Relaxed surfaces of Si5As6O25 (R-3)

Miller indices refer to the conventional cell with roughly a = 8.1 Å, c = 24.9 Å. A slab's termination, or an adsorbate's site, needn't be the most stable one. Unless it was free, the lattice is the bulk crystal's, which may come from another functional.

A (10-14) slab (18 As, 75 O and 15 Si atoms), relaxed in r2SCAN+rVV10:
108
Lattice="8.0208 0 0 0 12.4878 0 0 0 29.3324" pbc="T T F"
O 1.579 1.477 6.573
O 4.877 7.933 6.879
As 1.508 2.071 8.046
O 4.332 5.42 7.995
As 5.045 7.041 8.188
O 0.08 3.175 8.259
O 2.825 3.095 8.482
O 6.679 6.604 8.572
O 5.395 3.181 8.823
O 1.284 5.782 8.759
Si 4.006 4.129 8.867
O 0.58 8.467 9.09
Si 0.199 6.799 9.169
O 1.297 1.007 9.378
As 6.923 2.894 9.45
O 4.206 7.586 9.568
O 1.058 11.132 9.82
O 6.892 1.28 9.889
Si 0.11 0.04 10.194
As 1.132 9.492 10.319
O 6.722 11.513 10.393
O 3.855 4.452 10.454
O 7.149 3.91 10.794
O 7.935 6.574 10.8
O 2.723 9.282 10.772
O 5.216 9.418 10.951
Si 4.032 8.123 11.161
Si 8.003 5.153 11.493
O 2.757 6.878 11.504
O 0.008 9.265 11.56
As 5.856 10.787 11.631
O 0.452 0.501 11.747
As 3.026 5.241 11.686
O 5.274 6.899 11.655
O 1.471 4.528 11.798
O 4.599 11.885 12.096
O 7.243 5.438 12.922
O 3.915 8.624 12.931
O 3.971 4.72 12.954
As 6.152 6.772 13.084
O 6.728 10.686 13.083
O 1.309 10.734 13.157
As 1.058 12.385 13.192
O 2.595 0.633 13.279
Si 0.006 9.448 13.294
Si 4.089 0.017 13.516
O 1.207 8.243 13.514
O 6.805 8.23 13.525
O 5.024 1.292 13.897
As 2.771 8.042 14.022
O 0.013 0.53 14.303
O 5.278 6.343 14.443
O 2.766 6.423 14.442
Si 4.01 5.152 14.666
O 4.01 11.396 14.666
O 5.255 3.881 14.89
O 2.743 3.961 14.889
O 8.008 9.774 15.029
As 5.25 2.262 15.31
O 2.997 9.011 15.436
O 1.215 2.074 15.807
O 6.814 2.06 15.819
Si 3.932 10.286 15.816
Si 8.015 0.856 16.038
O 5.425 9.671 16.053
As 6.963 10.406 16.14
As 1.868 3.531 16.249
O 1.293 12.106 16.25
O 6.712 12.058 16.175
O 4.106 1.679 16.402
O 0.778 4.865 16.41
O 4.05 5.583 16.378
O 3.421 10.906 17.237
O 6.549 5.775 17.534
As 4.995 5.063 17.646
O 7.569 9.802 17.586
O 2.747 3.404 17.678
As 2.165 12.004 17.701
O 8.013 1.039 17.773
O 5.263 3.425 17.828
Si 0.017 5.15 17.839
Si 3.989 2.181 18.171
O 2.804 0.885 18.382
O 0.086 3.729 18.532
O 0.872 6.394 18.538
O 5.298 1.022 18.56
O 4.166 5.851 18.878
O 1.298 11.278 18.939
As 6.889 0.811 19.014
Si 7.911 10.263 19.139
O 1.129 9.023 19.444
O 6.963 11.659 19.512
O 3.815 2.717 19.765
As 1.098 7.409 19.883
O 6.724 9.296 19.954
O 7.441 1.836 20.243
Si 7.822 3.505 20.164
Si 4.015 6.175 20.465
O 2.626 7.123 20.509
O 6.737 4.522 20.574
O 1.342 3.699 20.76
O 5.196 7.208 20.85
As 2.976 3.263 21.144
O 7.941 7.129 21.073
O 3.689 4.884 21.337
As 6.513 8.233 21.286
O 3.144 2.37 22.454
O 6.441 8.827 22.76

A (2-1-16) slab (24 As, 100 O and 20 Si atoms), relaxed in r2SCAN+rVV10:
144
Lattice="12.4878 0 0 -5.1518 12.902 0 0 0 27.7984" pbc="T T F"
O -1.881 6.952 6.982
O 7.765 7.656 7.696
O -2.121 12.497 7.873
O -1.031 11.616 8.22
O 9.104 3.268 8.306
Si -1.237 7.204 8.325
O 0.332 6.466 8.426
O -0.745 8.845 8.635
O 1.398 1.541 8.66
O 11.505 1.367 9.034
O 1.221 3.872 9.133
O 2.944 5.91 9.096
O 5.396 7.247 9.092
As 7.092 7.756 9.134
O -3.132 10.011 9.219
As 2.563 0.548 9.32
As -1.437 10.224 9.268
As 1.263 5.53 9.439
Si 0.157 2.485 9.509
O 7.327 11.886 9.706
As 5.697 12.744 9.654
O 3.826 1.647 9.789
As 9.7 3.302 9.788
O -1.975 6.824 9.769
Si 4.104 6.748 9.897
O 6.921 9.328 9.856
O -1.058 3.605 9.959
Si 8.037 10.52 10.101
O 7.864 6.927 10.459
O 3.369 8.065 10.544
O -2.697 12.363 10.53
O -0.55 10.653 10.617
O 9.153 4.662 10.735
Si 9.356 6.255 10.714
O 9.202 2.019 10.796
O 0.978 6.117 10.997
O 0.728 2.054 11.052
O 4.736 5.826 11.084
O 5.761 0.779 11.306
Si 4.434 1.696 11.296
O 10.794 0.169 11.383
O 4.954 3.226 11.542
O 1.064 8.973 11.504
O -4.004 10.313 11.665
O 2.547 4.435 12.041
As 2.488 8.303 11.979
O 3.151 12.888 11.989
As 4.203 4.62 12.144
O -1.379 8.816 12.063
Si 9.666 1.171 12.219
Si -0.156 10.072 12.221
O 9.742 6.584 12.303
O 3.365 1.35 12.445
O 1.102 11.253 12.372
As 0.008 2.678 12.458
O 0.063 4.333 12.514
As 1.558 12.845 12.46
O 10.909 2.367 12.741
Si 1.201 5.592 12.657
O 3.541 9.335 12.834
O 2.444 6.883 12.887
O -1.407 11.17 12.909
As -3.07 10.865 12.96
As -1.514 7.462 13.087
O 8.502 2.262 13.151
O -0.049 6.661 13.24
O -3.686 12.429 13.289
Si 2.256 0.928 13.519
O 4.949 5.087 13.537
O 10.129 0.327 13.727
O 1.07 2.041 13.664
O 6.271 0.634 13.939
O 0.282 9.462 13.859
O 5.483 8.055 14.134
O -3.576 9.769 14.071
O 1.604 5.009 14.261
Si 4.296 9.169 14.28
O 5.087 10.569 14.509
O 6.602 3.435 14.558
O -1.95 7.834 14.648
As 8.066 2.634 14.711
As 4.471 12.133 14.839
O 4.109 3.213 14.911
O 2.808 11.828 14.89
O 3.012 0.761 14.964
Si 5.352 4.504 15.142
O 8.131 7.729 15.058
O 6.49 5.763 15.284
As 6.545 7.418 15.34
As -0.157 10.153 15.339
O 3.188 8.746 15.353
O 0.299 11.745 15.426
O 9.298 3.513 15.496
Si 6.709 0.024 15.577
Si -3.113 8.925 15.58
O 7.932 1.28 15.736
As 2.35 5.476 15.654
As 4.064 1.793 15.82
O 4.005 5.661 15.758
O -1.75 10.11 15.81
O 5.405 12.685 16.134
O 5.489 1.123 16.295
O 1.599 6.87 16.257
O 8.247 9.927 16.416
Si 2.119 8.4 16.503
O 0.792 9.318 16.493
O 1.816 4.27 16.714
O 5.824 8.042 16.746
O 5.575 3.979 16.802
O -2.649 8.077 17.003
Si 9.684 3.841 17.084
O 9.887 5.434 17.063
O 1.951 12.345 17.182
O 3.184 2.031 17.255
O 11.176 3.169 17.339
O 4.098 10.635 17.269
Si 5.852 12.478 17.697
O 7.61 6.491 17.839
O 12.119 0.768 17.942
Si 2.448 3.348 17.901
O 8.528 3.272 18.03
As 9.341 6.794 18.011
O 2.727 8.449 18.009
As 8.191 10.254 18.144
O 6.562 11.112 18.093
Si 6.396 7.612 18.289
As 5.29 4.566 18.36
As 3.989 9.548 18.479
As 2.838 12.774 18.53
O 9.685 0.085 18.58
As -0.539 2.34 18.665
O 1.157 2.849 18.707
O 3.609 4.187 18.702
O 5.332 6.224 18.665
O 7.536 8.729 18.764
O 5.155 8.556 19.138
O 7.298 1.251 19.164
O 6.221 3.63 19.372
Si 7.79 2.892 19.473
O -2.551 6.828 19.493
O 2.432 11.382 19.579
O 3.522 10.501 19.925
O 11.276 2.44 20.102
O 8.434 3.144 20.817

A (11-20) slab (18 As, 75 O and 15 Si atoms), relaxed in r2SCAN+rVV10:
108
Lattice="9.5713 0 0 2.8498 12.1583 0 0 0 27.4653" pbc="T T F"
O 8.445 6.817 6.426
O 1.723 3.087 6.964
O 10.807 7.019 7.626
As 8.991 7.329 7.835
O 8.268 8.829 8.326
As 5.857 11.501 8.302
As 1.263 2.669 8.433
O 2.328 7.528 8.449
O 3.443 1.055 8.527
O 0.53 1.124 8.61
O 9.572 3.724 9.064
O 8.618 6.282 9.201
O 7.213 10.848 9.259
O 5.545 1.4 9.626
O 4.583 11.365 9.579
O 2.412 2.864 9.743
Si 8.385 9.79 9.728
O 8.14 0.666 9.806
O 10.014 9.05 9.834
Si 0.289 0.027 9.877
Si 3.881 1.956 9.855
Si 9.539 5.117 9.856
Si 2.608 6.75 9.88
O 1.431 5.718 10.165
O 4.024 5.954 10.17
As 6.642 0.528 10.516
O 4.63 3.339 10.624
O 12.073 10.733 10.583
O 9.092 11.066 10.774
O 2.738 8.035 10.895
O 7.652 8.904 10.928
As 11.227 9.362 10.96
O 3.493 1.023 11.236
O 0.599 0.851 11.305
O 8.875 4.771 11.321
As 4.309 4.788 11.421
O 6.596 1.221 12.1
As 2.031 1.257 12.054
O 5.714 5.066 12.285
O 2.951 4.937 12.42
O 1.721 2.808 12.506
O 9.554 7.14 12.493
O 10.734 9.421 12.545
O 6.672 7.307 12.59
As 7.33 8.821 12.559
As 9.167 5.516 12.818
O 6.184 10.048 12.922
O 2.159 0.189 13.375
Si 6.189 0.774 13.602
O 4.786 0 13.733
Si 2.288 3.899 13.722
O 10.338 4.735 13.691
O 7.773 5.288 13.697
Si 6.211 6.079 13.733
Si 10.133 8.259 13.744
O 8.548 9.154 13.669
O 3.873 3.005 13.796
O 4.648 6.87 13.768
O 2.084 7.423 13.774
Si 6.232 11.384 13.864
O 10.262 11.97 14.09
O 6.237 2.11 14.543
As 3.255 6.642 14.647
O 1.687 2.737 14.921
As 5.091 3.337 14.907
O 5.749 4.852 14.875
O 2.867 5.018 14.973
O 9.47 7.222 15.046
O 10.7 9.35 14.959
O 6.707 7.093 15.18
O 5.825 10.937 15.365
As 10.39 10.902 15.411
As 8.112 7.37 16.044
O 3.547 7.387 16.144
O 8.928 11.135 16.23
O 11.822 11.307 16.16
As 1.194 2.796 16.506
O 4.769 3.255 16.537
O 9.684 4.124 16.571
O 3.329 1.092 16.691
O 7.791 8.819 16.842
O 0.348 1.425 16.882
As 5.78 11.63 16.95
O 8.397 6.204 17.296
O 10.99 6.44 17.3
O 2.407 3.108 17.631
Si 9.813 5.408 17.585
Si 2.882 7.041 17.609
Si 8.54 10.202 17.611
Si 12.132 12.131 17.588
Si 4.036 2.368 17.738
O 10.009 9.294 17.722
O 4.281 11.492 17.66
O 6.876 10.758 17.84
O 7.839 0.793 17.886
O 5.208 1.31 18.206
O 3.803 5.876 18.264
O 2.849 8.434 18.402
O 11.891 11.035 18.856
O 8.978 11.103 18.938
O 10.093 4.63 19.017
As 11.158 9.489 19.032
O 4.153 3.33 19.14
As 6.564 0.657 19.163
As 3.43 4.829 19.63
O 1.614 5.139 19.839
O 10.698 9.071 20.502
O 3.976 5.341 21.04

A (10-14) slab (30 As, 125 O and 25 Si atoms), relaxed in r2SCAN+rVV10 with the first 70 atoms held:
180
Lattice="8.0208 0 0 0 12.4878 0 0 0 38.6512" pbc="T T F"
O 5.196 3.843 14.782
O 2.645 4.075 14.992
O 0.002 9.841 15.05
As 5.233 2.235 15.195
O 3.057 9.037 15.533
O 1.231 2.041 15.709
O 6.793 2.044 15.712
Si 4.01 10.318 15.858
Si 0 0.846 15.975
O 5.499 9.723 16.154
O 6.754 12.083 16.24
O 4.026 1.725 16.261
As 1.833 3.461 16.304
As 7.066 10.423 16.267
O 1.283 12.104 16.259
O 4.191 5.598 16.369
O 0.535 4.507 16.729
O 3.476 10.949 17.263
O 7.841 9.858 17.622
O 8.005 1.243 17.73
O 2.728 3.352 17.733
As 4.965 5.032 17.725
As 2.177 11.994 17.687
O 5.277 3.372 17.751
O 6.532 5.732 17.837
Si 4.01 2.122 18.017
Si 0 5.138 18.134
O 2.78 0.927 18.282
O 5.239 0.924 18.28
O 0.954 6.419 18.458
As 6.798 0.732 18.796
O 4.008 5.615 18.942
O 1.366 11.381 19
O 6.835 11.612 19.209
O 0 4.06 19.326
Si 0 10.304 19.326
O 1.186 8.995 19.442
O 4.013 2.505 19.709
O 6.655 9.226 19.651
As 1.223 7.387 19.855
O 7.067 1.701 20.193
O 2.782 7.196 20.372
O 5.241 7.192 20.369
Si 0 2.982 20.517
Si 4.01 5.998 20.635
O 1.488 2.387 20.814
As 3.056 3.087 20.926
O 2.744 4.747 20.9
O 5.293 4.768 20.918
O 0.016 6.876 20.921
As 5.844 8.613 20.964
O 0.18 10.749 21.029
O 4.545 9.658 21.389
O 7.486 3.613 21.922
O 3.83 2.522 22.282
As 6.188 4.658 22.347
O 3.995 6.395 22.39
O 1.267 8.524 22.411
O 6.738 8.504 22.392
As 0.954 10.184 22.384
O 2.522 10.884 22.497
Si 0 7.273 22.676
Si 4.01 10.289 22.793
O 1.228 6.076 22.939
O 6.79 6.079 22.942
O 4.964 11.57 23.118
As 2.788 5.884 23.456
O 8.018 10.766 23.601
O 5.376 4.045 23.659
O 2.825 4.276 23.869
O 1.584 1.576 6.537
O 4.793 7.939 6.896
As 1.47 2.097 8.034
O 4.324 5.399 7.995
As 5.002 7.038 8.194
O 0.025 3.17 8.267
O 6.655 6.639 8.54
O 2.763 3.107 8.565
O 1.254 5.79 8.733
O 5.339 3.145 8.847
Si 3.974 4.129 8.89
Si 0.171 6.807 9.15
O 0.576 8.471 9.103
O 1.249 0.962 9.305
As 6.875 2.875 9.463
O 4.173 7.541 9.594
O 1.063 11.114 9.847
O 6.868 1.266 9.914
Si 0.098 0.02 10.177
As 1.134 9.476 10.345
O 6.72 11.484 10.377
O 3.86 4.494 10.473
O 7.096 3.907 10.796
O 7.891 6.567 10.774
O 2.735 9.283 10.782
O 5.233 9.371 10.945
Si 4.016 8.114 11.181
Si 7.969 5.149 11.469
O 2.723 6.898 11.539
O 0.024 9.223 11.593
As 5.865 10.746 11.618
O 0.466 0.502 11.72
O 1.439 4.519 11.74
As 2.984 5.257 11.689
O 5.252 6.892 11.677
O 4.574 11.812 12.062
O 7.253 5.449 12.916
O 3.865 4.723 12.988
O 3.918 8.641 12.965
As 6.162 6.782 13.086
O 1.325 10.719 13.137
O 6.735 10.683 13.071
As 1.066 12.365 13.158
O 2.604 0.604 13.268
Si 0.015 9.452 13.337
Si 4.093 12.455 13.477
O 6.82 8.228 13.563
O 1.227 8.266 13.596
O 5.038 1.25 13.797
As 2.797 8.088 14.099
O 0.006 0.478 14.271
O 5.288 6.33 14.427
O 2.789 6.473 14.527
Si 4.003 5.177 14.685
O 4.054 11.39 14.67
Si 4.018 2.942 23.966
O 3.967 9.217 23.981
O 5.232 1.646 24.124
O 2.732 1.789 24.224
O 8.015 7.641 24.38
As 5.224 0.031 24.552
O 2.983 6.869 24.854
O 6.794 12.341 25.055
O 1.201 12.379 25.088
Si 3.928 8.152 25.174
Si 8.006 11.155 25.314
O 5.417 7.516 25.383
As 6.955 8.242 25.493
O 6.696 9.888 25.514
As 1.859 1.337 25.565
O 1.286 9.924 25.581
O 0.768 2.67 25.736
O 4.156 3.396 25.663
O 4.103 11.967 25.686
O 3.446 8.795 26.589
O 6.582 3.6 26.911
O 7.555 7.617 26.931
O 2.769 1.227 26.974
As 5.037 2.862 26.963
As 2.156 9.861 27.033
O 5.298 1.222 27.113
O 7.997 11.384 27.058
Si 0.052 2.97 27.183
Si 4.004 0.005 27.47
O 2.788 11.236 27.706
O 0.13 1.552 27.877
O 0.925 4.212 27.855
O 5.286 11.324 27.869
O 4.161 3.626 28.178
O 1.3 9.123 28.274
As 6.887 11.131 28.306
Si 7.923 8.1 28.474
O 1.153 6.853 28.738
O 6.958 9.493 28.804
O 3.848 0.579 29.057
As 1.146 5.244 29.188
O 6.772 7.157 29.347
Si 7.85 1.312 29.502
O 7.445 12.136 29.548
Si 4.046 3.99 29.761
O 2.682 4.975 29.804
O 6.766 2.329 29.919
O 1.366 1.481 30.111
O 5.257 5.012 30.087
O 7.996 4.949 30.384
As 3.019 1.081 30.458
As 6.551 6.022 30.617
O 3.697 2.72 30.656
O 3.228 0.18 31.755
O 6.437 6.543 32.115
